Relaxed structures from a DFT study of gaseous GeHEt; name: ethylhydridogermanium

They can include metastable forms and fragments. An ion may have rearranged or come apart. Learned potentials proposed many of the starting structures.

The neutral form of GeHEt (2 C, 1 Ge and 6 H atoms, singlet), relaxed in ωB97X-D3(BJ):
9
pbc="F F F"
Ge 0.424 0.067 1.939
H -0.753 -0.704 2.687
C 0.469 0.375 -1.009
C -0.352 -0.22 0.134
H 0.578 1.457 -0.897
H 1.478 -0.048 -1.032
H 0.012 0.189 -1.986
H -0.485 -1.303 0.013
H -1.371 0.187 0.151

The cation of GeHEt (2 C, 1 Ge and 6 H atoms, charge +1, doublet), relaxed in ωB97X-D3(BJ):
9
pbc="F F F"
Ge 0.163 -0.309 1.876
H 1.184 -1.477 1.784
C -0.276 -0.257 -0.885
C -0.072 0.749 0.257
H -1.22 -0.797 -0.798
H -0.307 0.306 -1.822
H 0.545 -0.974 -0.964
H 0.873 1.303 0.172
H -0.891 1.457 0.379

The anion of GeHEt (2 C, 1 Ge and 6 H atoms, charge -1, doublet), relaxed in ωB97X-D3(BJ):
9
pbc="F F F"
Ge -0.343 0.446 -2.043
H -1.602 -0.528 -1.727
C -0.136 0.17 0.954
C 0.648 -0.101 -0.331
H 0.414 -0.101 1.87
H -0.401 1.231 1.029
H -1.077 -0.39 0.95
H 1.601 0.442 -0.308
H 0.895 -1.169 -0.393
